Relaxed structures from a DFT study of an adlayer of (CH3)3CN on Si-terminated Mo3Si(110)

They can include metastable forms and reference structures, such as a clean host or a free molecule. Learned potentials proposed many of the starting structures, and made any amorphous part.

A slab (C16H36Mo48N4Si24), relaxed in rev-vdW-DF2 with the first 32 atoms held:
128
Lattice="11.9807 0 0 -3.9936 11.2955 0 0 0 25" pbc="T T F"
Si 5.99 0 6
Si 9.984 1.412 6
Si 1.997 2.824 6
Si 5.99 4.236 6
Si -1.997 5.648 6
Si 1.997 7.06 6
Si 5.99 8.472 6
Si -1.997 9.884 6
Mo 0.499 0.706 6.865
Mo 3.494 0.706 6.865
Mo -0.499 3.53 6.865
Mo 8.486 3.53 6.865
Mo 4.493 6.354 6.865
Mo 7.488 6.354 6.865
Mo 0.499 9.178 6.865
Mo 3.494 9.178 6.865
Mo 7.987 0.706 7.729
Mo 5.99 2.118 7.729
Mo 3.994 3.53 7.729
Mo 1.997 4.942 7.729
Mo 0 6.354 7.729
Mo -1.997 7.766 7.729
Mo 7.987 9.178 7.729
Mo 5.99 10.589 7.729
Mo 1.498 2.118 8.594
Mo 10.483 2.118 8.594
Mo 6.489 4.942 8.594
Mo 9.485 4.942 8.594
Mo 2.496 7.766 8.594
Mo 5.491 7.766 8.594
Mo -1.498 10.589 8.594
Mo 1.498 10.589 8.594
Si 3.973 1.403 9.426
Si 0.002 4.24 9.437
Si 3.978 5.641 9.431
Si 4.001 9.88 9.43
Si 7.983 11.29 9.437
Si 7.996 2.863 9.476
Si 7.988 7.021 9.464
Si 0.002 8.47 9.453
Mo 9.431 0.634 10.306
Mo 6.564 0.783 10.281
Mo 5.427 3.461 10.336
Mo 2.529 3.604 10.34
Mo 1.426 6.296 10.312
Mo -1.442 6.422 10.292
Mo 6.54 9.255 10.345
Mo -2.541 9.115 10.369
Mo 0.023 2.085 11.133
Mo 10.043 3.554 11.127
Mo 5.975 6.294 11.125
Mo 3.995 7.729 11.121
Mo 2.029 9.221 11.131
Mo 0.032 10.597 11.102
Mo 1.982 0.62 11.187
Mo 7.996 4.876 11.37
Mo 4.434 1.972 12.035
Mo 8.421 7.618 12.036
Mo 7.608 2.137 12.141
Mo 4.489 10.513 12.139
Mo 0.508 4.874 12.163
Mo 3.428 5.004 12.191
Mo -0.372 7.909 12.223
Mo 7.431 10.631 12.218
Si 6.077 0.066 12.69
Si 9.992 1.455 12.654
Si 2.039 2.709 12.672
Si 5.722 4.129 12.745
Si -1.839 5.754 12.687
Si 1.976 7.13 12.662
Si 6.032 8.345 12.672
Si -2.179 9.799 12.815
N 7.36 3.927 13.353
N 1.919 4.171 13.663
N 5.848 9.808 13.662
N -0.918 9.053 13.798
H 9.804 4.326 14.672
H 8.082 6.242 14.677
C 7.636 4.115 14.824
H 6.357 5.881 14.945
H 1.505 9.825 14.888
H 3.578 0.146 14.999
H 9.254 2.669 15.005
H 3.667 9.098 15.027
C 5.725 9.793 15.149
H 8.432 0.254 15.246
H 3.578 2.734 15.234
C 9.058 3.73 15.216
C 1.97 4.209 15.16
H 3.842 5.321 15.225
C 7.383 5.576 15.209
H 4.86 7.788 15.203
H 1.235 8.09 15.184
C -0.578 9.287 15.216
H 6.768 2.164 15.298
H 0.073 5.26 15.317
H 2.388 6.348 15.297
H 10.172 0.607 15.429
H 1.941 2.049 15.43
H -0.068 3.483 15.355
H 5.62 3.519 15.443
H 7.333 8.344 15.375
C 4.605 8.812 15.524
C 0.916 9.101 15.473
H 7.852 10.042 15.496
H -2.048 10.886 15.455
C 6.665 3.216 15.61
C 2.819 5.394 15.631
C -0.971 10.715 15.612
C 2.586 2.906 15.681
C 0.541 4.336 15.692
C 5.382 11.185 15.68
H -1.075 7.237 15.754
C 7.05 9.335 15.759
H -2.444 8.367 15.892
C -1.364 8.257 16.05
H 9.202 3.905 16.294
H 7.524 5.717 16.293
H 1.138 9.247 16.542
H 4.442 8.801 16.613
H 6.875 3.288 16.688
H 2.878 5.408 16.731
H -0.743 10.902 16.673
H 2.7 2.939 16.777
H 0.536 4.356 16.794
H 5.28 11.151 16.776
H 6.974 9.278 16.857
H -1.148 8.39 17.123

A slab (C20H45Mo48N5Si24), relaxed in rev-vdW-DF2 with the first 32 atoms held:
142
Lattice="11.9807 0 0 -3.9936 11.2955 0 0 0 25" pbc="T T F"
Si 5.99 0 6
Si 9.984 1.412 6
Si 1.997 2.824 6
Si 5.99 4.236 6
Si -1.997 5.648 6
Si 1.997 7.06 6
Si 5.99 8.472 6
Si -1.997 9.884 6
Mo 0.499 0.706 6.865
Mo 3.494 0.706 6.865
Mo -0.499 3.53 6.865
Mo 8.486 3.53 6.865
Mo 4.493 6.354 6.865
Mo 7.488 6.354 6.865
Mo 0.499 9.178 6.865
Mo 3.494 9.178 6.865
Mo 7.987 0.706 7.729
Mo 5.99 2.118 7.729
Mo 3.994 3.53 7.729
Mo 1.997 4.942 7.729
Mo 0 6.354 7.729
Mo -1.997 7.766 7.729
Mo 7.987 9.178 7.729
Mo 5.99 10.589 7.729
Mo 1.498 2.118 8.594
Mo 10.483 2.118 8.594
Mo 6.489 4.942 8.594
Mo 9.485 4.942 8.594
Mo 2.496 7.766 8.594
Mo 5.491 7.766 8.594
Mo -1.498 10.589 8.594
Mo 1.498 10.589 8.594
Si 0.005 0.023 9.439
Si 3.993 1.419 9.435
Si 7.986 2.829 9.427
Si 8.018 7.058 9.423
Si 0.012 8.472 9.433
Si -0.005 4.24 9.474
Si 3.986 5.686 9.464
Si 3.992 9.854 9.469
Mo 6.549 0.776 10.349
Mo 5.418 3.468 10.292
Mo 2.488 3.635 10.272
Mo 1.433 6.284 10.323
Mo -1.388 6.395 10.329
Mo -2.548 9.118 10.329
Mo 6.551 9.257 10.271
Mo 9.408 0.643 10.356
Mo 7.982 4.946 11.112
Mo 6.033 6.381 11.081
Mo -0.007 10.609 11.103
Mo 2.014 0.765 11.162
Mo -0.016 2.142 11.172
Mo 9.975 3.531 11.181
Mo 1.992 9.181 11.175
Mo 3.992 7.763 11.314
Mo 4.44 2.071 12.112
Mo 3.577 4.985 12.11
Mo -0.481 7.94 12.089
Mo 7.48 10.733 12.087
Mo 7.41 2.217 12.175
Mo 8.539 7.717 12.182
Mo 4.547 10.492 12.208
Si 5.955 4.312 12.626
Si 6.151 8.476 12.594
Si 2.056 2.909 12.675
Si 9.928 5.646 12.652
Si 1.755 6.94 12.714
Si -2.085 10.009 12.697
Si 2.1 11.234 12.729
Si 9.833 1.477 12.755
Mo 0.3 4.784 12.837
N 3.428 6.78 13.281
N 5.742 1.415 13.655
N -1.825 8.55 13.663
N 6.098 11.267 13.678
H 6.009 7.162 14.503
H 4.002 9.127 14.524
N 0.141 4.614 14.59
H 0.525 0.348 14.665
C 3.805 6.963 14.728
H 5.436 5.539 14.893
H 0.449 8.864 14.924
H 7.45 9.256 14.914
H -0.485 1.74 14.997
H 0.084 7.126 15.032
H 2.388 8.578 14.989
C 5.624 1.579 15.141
H 7.607 2.499 15.15
H 4.006 3.038 15.099
C 5.254 6.608 15.074
C -1.639 8.45 15.148
C 3.459 8.392 15.141
C 6.442 11.169 15.126
H 3.452 1.35 15.161
H 10.205 3.085 15.167
H 3.149 4.964 15.231
C 11.692 0.712 15.309
H 9.663 6.391 15.295
H 6.278 3.644 15.375
H 1.888 6.196 15.389
H 8.357 7.581 15.408
C -0.177 8.113 15.426
H -1.281 10.582 15.383
H 2.764 11.035 15.425
C 4.218 2.05 15.528
C 2.952 5.999 15.545
H 5.779 9.139 15.494
H 1.318 2.58 15.562
C 6.628 2.633 15.63
C 6.696 9.729 15.552
H 1.007 10.846 15.572
H 8.988 1.397 15.703
C -2.584 7.378 15.699
C 5.846 0.215 15.803
C -1.895 9.789 15.841
H -2.938 10.085 15.788
C 9.323 0.408 16.022
C -0.083 4.237 15.981
H 4.474 11.022 16.016
C 10.464 3.662 16.061
H 9.738 4.486 16.126
H 5.421 6.809 16.145
H 3.695 8.565 16.204
H 0.044 0.709 16.356
C 1.047 3.257 16.379
H 0.038 8.147 16.505
H 4.137 2.114 16.626
H 1.943 3.828 16.649
H 3.188 6.099 16.618
H 7.042 9.706 16.598
H 6.754 2.58 16.724
H -2.539 7.339 16.8
H 5.922 0.307 16.898
H -0.836 6.087 16.912
H -1.615 9.719 16.905
H 10.347 3.031 16.955
H 9.684 0.483 17.061
C -0.042 5.353 17.052
H 0.922 5.866 17.104
H 0.744 2.665 17.255
H -0.211 4.859 18.022

A slab (C20H45Mo48N5Si24), relaxed in rev-vdW-DF2 with the first 32 atoms held:
142
Lattice="11.9807 0 0 -3.9936 11.2955 0 0 0 25" pbc="T T F"
Si 5.99 0 6
Si 9.984 1.412 6
Si 1.997 2.824 6
Si 5.99 4.236 6
Si -1.997 5.648 6
Si 1.997 7.06 6
Si 5.99 8.472 6
Si -1.997 9.884 6
Mo 0.499 0.706 6.865
Mo 3.494 0.706 6.865
Mo -0.499 3.53 6.865
Mo 8.486 3.53 6.865
Mo 4.493 6.354 6.865
Mo 7.488 6.354 6.865
Mo 0.499 9.178 6.865
Mo 3.494 9.178 6.865
Mo 7.987 0.706 7.729
Mo 5.99 2.118 7.729
Mo 3.994 3.53 7.729
Mo 1.997 4.942 7.729
Mo 0 6.354 7.729
Mo -1.997 7.766 7.729
Mo 7.987 9.178 7.729
Mo 5.99 10.589 7.729
Mo 1.498 2.118 8.594
Mo 10.483 2.118 8.594
Mo 6.489 4.942 8.594
Mo 9.485 4.942 8.594
Mo 2.496 7.766 8.594
Mo 5.491 7.766 8.594
Mo -1.498 10.589 8.594
Mo 1.498 10.589 8.594
Si 11.965 0.029 9.435
Si 4.001 1.406 9.439
Si 7.967 2.819 9.449
Si 0.019 4.222 9.419
Si 3.997 5.638 9.436
Si 7.997 7.044 9.429
Si 0.012 8.486 9.436
Si 3.991 9.909 9.433
Mo 5.457 3.438 10.337
Mo 2.566 3.589 10.309
Mo 1.439 6.271 10.333
Mo -1.418 6.438 10.284
Mo -2.565 9.114 10.339
Mo 6.559 9.254 10.3
Mo 9.369 0.676 10.396
Mo 6.541 0.789 10.406
Mo 0.007 2.134 11.143
Mo 10.008 3.574 11.073
Mo 7.992 4.919 11.148
Mo 5.985 6.331 11.146
Mo 4.004 7.77 11.089
Mo -0.016 10.591 11.124
Mo 1.991 0.708 11.153
Mo 1.991 9.198 11.179
Mo 4.453 1.991 12.148
Mo 3.545 5.057 12.108
Mo -0.524 7.889 12.11
Mo 4.447 10.368 12.102
Mo 7.417 10.685 12.133
Mo 0.567 4.882 12.221
Mo 8.552 7.654 12.165
Mo 7.413 2.21 12.491
Si -1.88 5.611 12.601
Si 1.932 7.145 12.648
Si 6.128 8.363 12.642
Si 10 1.537 12.725
Si 2.052 2.804 12.669
Si 5.932 4.267 12.704
Si -2.133 9.956 12.727
Si 2.087 11.227 12.768
N 5.876 9.808 13.613
N 2.203 5.734 13.67
N -1.935 8.496 13.708
N 5.619 1.297 13.818
N 8.928 2.138 13.963
H 8.543 4.806 14.45
H -1.025 3.975 14.471
H 3.35 0.105 14.58
H 0.344 7.653 14.709
H 3.081 1.83 14.843
H 3.824 7.394 14.923
H 0.216 9.405 14.922
H 7.975 10.761 14.856
H 10.637 0.602 15.099
H 4.489 5.12 15.1
H -1.64 6.156 15.11
H 7.381 8.151 15.131
C 6.022 9.848 15.094
C 3.613 0.952 15.23
C 5.129 1.172 15.248
C 9.214 2.883 15.229
H 3.285 3.81 15.191
H 7.276 3.877 15.245
C 2.43 5.785 15.154
C -1.635 8.333 15.173
H 4.351 11.159 15.209
H -0.613 2.44 15.256
C 10.685 3.303 15.299
C 8.337 4.136 15.295
H 2.2 7.975 15.331
C -0.126 8.439 15.311
H 1.826 10.387 15.331
H 5.305 3.317 15.422
H 5.688 7.719 15.426
H 3.928 9.452 15.434
C 7.045 10.933 15.416
C 3.529 4.818 15.545
H 0.274 5.845 15.53
C 2.93 7.183 15.527
H 8.786 6.87 15.568
C 6.457 8.479 15.625
C -2.109 6.974 15.672
C 4.672 10.219 15.672
H -2.122 10.409 15.671
H 1.046 4.272 15.798
C 1.174 5.358 15.909
C 1.762 11.273 15.976
C 5.422 2.435 16.053
C -2.247 9.403 16.082
H -1.118 3.83 16.248
H 8.524 4.675 16.235
H 6.761 0.205 16.328
H 3.258 0.75 16.252
H 8.676 9.226 16.271
H 0.196 8.336 16.359
H 7.998 1.539 16.478
C 8.949 2.069 16.517
H 6.434 2.436 16.461
H 7.282 10.984 16.491
H 3.637 4.79 16.641
H 3.212 7.228 16.592
H 9.738 1.34 16.721
H -1.849 6.852 16.737
H 6.624 8.513 16.714
H 4.719 10.343 16.766
H 4.721 2.514 16.898
H 1.155 11.011 16.857
H 1.272 5.585 16.983
H -1.73 9.372 17.055
H 8.916 2.767 17.368

A slab (C20H45Mo48N5Si24), relaxed in rev-vdW-DF2 with the first 32 atoms held:
142
Lattice="11.9807 0 0 -3.9936 11.2955 0 0 0 25" pbc="T T F"
Si 5.99 0 6
Si 9.984 1.412 6
Si 1.997 2.824 6
Si 5.99 4.236 6
Si -1.997 5.648 6
Si 1.997 7.06 6
Si 5.99 8.472 6
Si -1.997 9.884 6
Mo 0.499 0.706 6.865
Mo 3.494 0.706 6.865
Mo -0.499 3.53 6.865
Mo 8.486 3.53 6.865
Mo 4.493 6.354 6.865
Mo 7.488 6.354 6.865
Mo 0.499 9.178 6.865
Mo 3.494 9.178 6.865
Mo 7.987 0.706 7.729
Mo 5.99 2.118 7.729
Mo 3.994 3.53 7.729
Mo 1.997 4.942 7.729
Mo 0 6.354 7.729
Mo -1.997 7.766 7.729
Mo 7.987 9.178 7.729
Mo 5.99 10.589 7.729
Mo 1.498 2.118 8.594
Mo 10.483 2.118 8.594
Mo 6.489 4.942 8.594
Mo 9.485 4.942 8.594
Mo 2.496 7.766 8.594
Mo 5.491 7.766 8.594
Mo -1.498 10.589 8.594
Mo 1.498 10.589 8.594
Si 0.006 0.03 9.443
Si 3.995 1.417 9.427
Si 7.991 2.839 9.437
Si 8.016 7.058 9.437
Si 0 8.474 9.427
Si 0.006 4.243 9.47
Si 3.989 5.686 9.465
Si 4.003 9.857 9.456
Mo 6.571 0.777 10.292
Mo 5.424 3.465 10.339
Mo 2.513 3.619 10.292
Mo 1.43 6.288 10.319
Mo -1.397 6.402 10.332
Mo -2.556 9.13 10.333
Mo 6.552 9.259 10.275
Mo 9.415 0.645 10.352
Mo 7.952 4.959 11.139
Mo 6.016 6.396 11.11
Mo 1.983 9.197 11.118
Mo -0.02 10.645 11.103
Mo 1.992 0.794 11.17
Mo -0.022 2.171 11.184
Mo 9.971 3.565 11.182
Mo 3.983 7.798 11.303
Mo 4.488 2.051 12.149
Mo 7.426 2.232 12.138
Mo 3.536 5.068 12.102
Mo -0.504 7.974 12.089
Mo 7.463 10.76 12.093
Mo 8.526 7.749 12.199
Mo 4.518 10.532 12.219
Si 6.139 8.517 12.598
Si 2.045 11.258 12.616
Si 9.828 1.521 12.742
Si 2.067 2.952 12.693
Si 5.899 4.327 12.714
Si 9.92 5.675 12.664
Si 1.717 7.005 12.702
Si -2.11 10.053 12.69
Mo 0.303 4.829 12.864
N 3.384 6.89 13.278
N 10.065 0.01 13.667
N 5.95 2.811 13.661
N -1.835 8.61 13.664
H 4.074 9.33 14.434
N 0.171 4.681 14.62
H 5.922 7.421 14.589
H 0.45 0.467 14.686
C 3.724 7.186 14.713
H 5.364 5.775 14.832
H 2.388 8.898 14.752
H -0.577 1.852 14.976
H 0.079 7.285 15.034
C 3.425 8.655 15.018
H 0.426 9.034 14.969
H 7.35 9.334 14.975
H 6.798 0.677 15.072
C 5.883 2.661 15.146
C 5.156 6.819 15.096
C 6.37 11.267 15.129
H 7.982 3.202 15.22
H 10.201 3.235 15.2
C -1.657 8.565 15.153
H 5.03 0.664 15.254
C 11.604 0.832 15.313
H 3.716 2.614 15.275
H 2.816 5.293 15.271
H 9.668 6.504 15.332
H 4.408 4.237 15.434
C -0.195 8.261 15.446
H -1.294 10.703 15.352
C 5.955 1.185 15.549
H 1.771 6.695 15.483
H 8.351 7.683 15.452
H 8.879 1.502 15.582
H 1.298 2.611 15.6
H 6.892 4.542 15.601
C 2.8 6.343 15.584
C 6.637 9.851 15.627
C 4.558 3.186 15.692
C 7.051 3.46 15.739
C -2.584 7.491 15.732
H 5.717 9.266 15.665
H -2.974 10.219 15.685
C -1.936 9.923 15.798
H 4.362 11.135 15.934
C 9.208 0.528 15.956
C -0.045 4.315 16.015
C 10.492 3.77 16.11
H 3.571 8.864 16.09
H 9.792 4.609 16.224
H 5.293 6.944 16.182
H -0.06 0.854 16.364
C 1.068 3.316 16.406
H 0.004 8.277 16.529
H 6.061 1.102 16.643
H 1.985 3.871 16.637
H 3.097 6.416 16.643
H 7.047 9.89 16.649
H 4.542 3.09 16.79
H 7.17 3.262 16.815
H -2.522 7.464 16.832
H -0.731 6.209 16.901
H -1.711 9.877 16.876
H 9.52 0.646 17.007
H 10.376 3.108 16.98
C 0.015 5.434 17.08
H 1.004 5.891 17.173
H 0.775 2.755 17.306
H -0.223 4.959 18.045

A slab (C20H45Mo48N5Si24), relaxed in rev-vdW-DF2 with the first 32 atoms held:
142
Lattice="11.9807 0 0 -3.9936 11.2955 0 0 0 25" pbc="T T F"
Si 5.99 0 6
Si 9.984 1.412 6
Si 1.997 2.824 6
Si 5.99 4.236 6
Si -1.997 5.648 6
Si 1.997 7.06 6
Si 5.99 8.472 6
Si -1.997 9.884 6
Mo 0.499 0.706 6.865
Mo 3.494 0.706 6.865
Mo -0.499 3.53 6.865
Mo 8.486 3.53 6.865
Mo 4.493 6.354 6.865
Mo 7.488 6.354 6.865
Mo 0.499 9.178 6.865
Mo 3.494 9.178 6.865
Mo 7.987 0.706 7.729
Mo 5.99 2.118 7.729
Mo 3.994 3.53 7.729
Mo 1.997 4.942 7.729
Mo 0 6.354 7.729
Mo -1.997 7.766 7.729
Mo 7.987 9.178 7.729
Mo 5.99 10.589 7.729
Mo 1.498 2.118 8.594
Mo 10.483 2.118 8.594
Mo 6.489 4.942 8.594
Mo 9.485 4.942 8.594
Mo 2.496 7.766 8.594
Mo 5.491 7.766 8.594
Mo -1.498 10.589 8.594
Mo 1.498 10.589 8.594
Si 0.004 0.023 9.44
Si 3.992 1.419 9.435
Si 7.985 2.829 9.427
Si 8.017 7.058 9.423
Si 0.012 8.472 9.432
Si -0.005 4.241 9.474
Si 3.986 5.687 9.465
Si 3.991 9.854 9.469
Mo 5.417 3.469 10.293
Mo 2.487 3.636 10.271
Mo 1.433 6.285 10.324
Mo -1.388 6.396 10.328
Mo -2.55 9.119 10.329
Mo 6.55 9.258 10.272
Mo 9.406 0.643 10.357
Mo 6.547 0.778 10.351
Mo 7.98 4.947 11.112
Mo 6.032 6.383 11.082
Mo -0.009 10.609 11.102
Mo 2.012 0.765 11.162
Mo -0.018 2.143 11.172
Mo 9.973 3.533 11.181
Mo 1.99 9.181 11.176
Mo 3.991 7.764 11.317
Mo 4.437 2.071 12.111
Mo 3.576 4.986 12.109
Mo -0.483 7.941 12.09
Mo 7.477 10.733 12.091
Mo 7.405 2.218 12.181
Mo 8.535 7.719 12.181
Mo 4.544 10.494 12.21
Si 5.953 4.312 12.627
Si 6.148 8.478 12.596
Si 2.052 2.911 12.673
Si 9.927 5.648 12.65
Si 1.754 6.941 12.716
Si -2.088 10.01 12.697
Si 2.096 11.233 12.729
Si 9.829 1.482 12.753
Mo 0.297 4.787 12.844
N 3.428 6.78 13.283
N 5.728 1.408 13.66
N -1.835 8.549 13.661
N 6.092 11.275 13.679
H 5.998 7.244 14.534
H 3.945 9.123 14.547
N 0.139 4.619 14.597
H 0.511 0.349 14.67
C 3.803 6.954 14.731
H 5.487 5.584 14.851
H 0.422 8.881 14.927
H 7.382 9.252 14.944
H -0.485 1.752 14.994
H 0.081 7.139 15.044
H 2.347 8.531 15.016
H 3.418 1.28 15.114
C 5.584 1.557 15.146
H 3.935 2.98 15.097
C 5.261 6.637 15.074
C -1.66 8.444 15.146
C 6.422 11.193 15.131
H 7.544 2.527 15.201
H 10.203 3.104 15.179
H 3.21 4.931 15.216
C 3.423 8.37 15.161
C 11.681 0.723 15.312
H 9.649 6.381 15.278
H 6.179 3.636 15.395
H 1.907 6.117 15.369
H 8.34 7.569 15.388
C -0.195 8.124 15.432
H -1.322 10.577 15.406
H 2.752 11.029 15.424
C 4.16 1.989 15.512
C 2.976 5.957 15.536
H 5.713 9.19 15.54
H 1.31 2.59 15.58
C 6.646 9.755 15.58
H 0.998 10.815 15.572
H 8.977 1.446 15.659
C 6.551 2.635 15.657
C -2.603 7.365 15.686
C 5.828 0.195 15.803
C -1.94 9.777 15.843
H -2.983 10.063 15.766
C 9.301 0.462 16.006
C -0.084 4.252 15.991
H 4.446 11.084 16.007
C 10.462 3.678 16.075
H 9.736 4.502 16.144
H 5.413 6.802 16.153
H 3.661 8.538 16.224
H 0.032 0.722 16.36
C 1.041 3.27 16.394
H 0.016 8.168 16.512
H 4.054 2.03 16.609
H 3.198 6.056 16.611
H 7.001 9.741 16.624
H 1.939 3.838 16.664
H 6.651 2.584 16.754
H -2.566 7.32 16.787
H 5.903 0.285 16.899
H -0.839 6.103 16.917
H -1.685 9.7 16.913
H 9.652 0.559 17.046
H 10.348 3.046 16.967
C -0.039 5.375 17.053
H 0.922 5.894 17.093
H 0.734 2.682 17.272
H -0.196 4.887 18.029

A slab (C24H54Mo48N6Si24), relaxed in rev-vdW-DF2 with the first 32 atoms held:
156
Lattice="11.9807 0 0 -3.9936 11.2955 0 0 0 25" pbc="T T F"
Si 5.99 0 6
Si 9.984 1.412 6
Si 1.997 2.824 6
Si 5.99 4.236 6
Si -1.997 5.648 6
Si 1.997 7.06 6
Si 5.99 8.472 6
Si -1.997 9.884 6
Mo 0.499 0.706 6.865
Mo 3.494 0.706 6.865
Mo -0.499 3.53 6.865
Mo 8.486 3.53 6.865
Mo 4.493 6.354 6.865
Mo 7.488 6.354 6.865
Mo 0.499 9.178 6.865
Mo 3.494 9.178 6.865
Mo 7.987 0.706 7.729
Mo 5.99 2.118 7.729
Mo 3.994 3.53 7.729
Mo 1.997 4.942 7.729
Mo 0 6.354 7.729
Mo -1.997 7.766 7.729
Mo 7.987 9.178 7.729
Mo 5.99 10.589 7.729
Mo 1.498 2.118 8.594
Mo 10.483 2.118 8.594
Mo 6.489 4.942 8.594
Mo 9.485 4.942 8.594
Mo 2.496 7.766 8.594
Mo 5.491 7.766 8.594
Mo -1.498 10.589 8.594
Mo 1.498 10.589 8.594
Si 0.005 0.017 9.422
Si 3.996 1.42 9.436
Si 7.972 2.86 9.447
Si 0.011 4.262 9.449
Si 8.002 7.034 9.447
Si 0.02 8.478 9.439
Si 3.978 5.694 9.473
Si 3.982 9.835 9.464
Mo 9.384 0.622 10.314
Mo 5.444 3.471 10.29
Mo 2.503 3.639 10.286
Mo -1.43 6.45 10.319
Mo -2.55 9.108 10.308
Mo 6.564 9.241 10.264
Mo 6.561 0.777 10.355
Mo 1.412 6.298 10.359
Mo 0.011 2.137 11.125
Mo 9.995 3.497 11.089
Mo 6.016 6.38 11.092
Mo 0.006 10.603 11.115
Mo 2.018 0.729 11.156
Mo 1.988 9.173 11.187
Mo 8.029 4.991 11.302
Mo 3.983 7.771 11.326
Mo 7.495 10.73 12.049
Mo 4.47 2.031 12.112
Mo 3.547 5.009 12.145
Mo 7.421 2.219 12.204
Mo -0.496 7.929 12.175
Mo 4.555 10.491 12.186
Mo 8.481 7.697 12.278
Si 9.865 1.479 12.622
Si 5.888 4.265 12.61
Si -1.635 5.592 12.629
Si 6.148 8.475 12.595
Si -2.105 9.956 12.64
Si 2.104 2.847 12.669
Si 2.12 11.23 12.734
Si 1.715 6.844 12.769
Mo 0.542 4.67 13.295
N 8.724 5.777 13.264
N 3.403 6.886 13.28
N 10.139 0.037 13.611
N 5.801 1.393 13.707
N -1.992 8.642 13.817
H 7.891 3.266 14.249
H 9.653 3.54 14.398
H 0.405 1.013 14.46
H 6.377 5.648 14.523
H -0.779 10.872 14.53
H 5.775 7.655 14.614
H 3.328 1.41 14.688
C 8.511 5.326 14.674
H 0.407 8.809 14.688
H 11.18 2.227 14.824
C 8.672 3.829 14.794
C 3.684 7.031 14.759
H 4.589 8.973 14.805
H 4.655 5.078 14.898
H 2.351 8.693 14.93
H 7.867 9.812 14.949
C 10.483 0.166 15.047
C -0.429 1.244 15.14
N 0.484 4.479 15.061
C 4.837 7.941 15.097
C 5.474 1.419 15.185
H 3.984 2.966 15.173
H 2.918 5.079 15.224
C 7.201 5.845 15.218
H -2.243 6.946 15.195
H 1.113 10.569 15.238
H -2.414 11.07 15.207
H 8.705 1.339 15.337
H 7.285 6.93 15.346
H 1.607 7.106 15.315
C -1.621 9.039 15.269
C -1.462 10.546 15.325
C 4.037 1.889 15.368
H -1.429 5.397 15.389
C 3.847 5.643 15.374
H -0.291 7.355 15.405
C 2.503 7.72 15.414
C 9.61 5.926 15.527
C -0.254 8.445 15.484
H 6.228 3.416 15.591
C 7.079 10.189 15.61
H 6.336 9.404 15.74
H 2.762 11.038 15.672
C 5.701 0.023 15.766
C 9.252 0.544 15.854
H 8.619 3.549 15.853
C 6.267 2.415 16.033
H 4.595 10.972 15.957
H 1.623 2.397 16.139
H -0.057 1.315 16.169
H 7.301 2.114 16.193
H 6.967 5.398 16.197
H 5.004 7.914 16.188
H 8.481 8.247 16.228
H -1.029 10.842 16.291
H 3.726 1.703 16.405
H 10.608 3.115 16.441
C 0.54 4.254 16.528
H 4.06 5.716 16.455
H 2.689 7.894 16.487
C -2.518 8.644 16.488
H 0.162 8.729 16.465
H 9.324 5.908 16.587
H 7.502 10.406 16.6
H 2.646 3.735 16.68
C 1.673 3.257 16.81
H 1.434 11.286 16.835
H 9.524 0.887 16.866
H 5.786 2.471 17.023
C -0.786 3.711 17.137
H 1.851 5.924 17.104
H -2.012 7.9 17.114
H -2.674 9.533 17.113
H 0.108 6.315 17.153
C 0.856 5.532 17.327
H -1.417 4.529 17.499
H 1.608 2.902 17.851
H -0.541 3.078 18.003
H 0.826 5.272 18.397
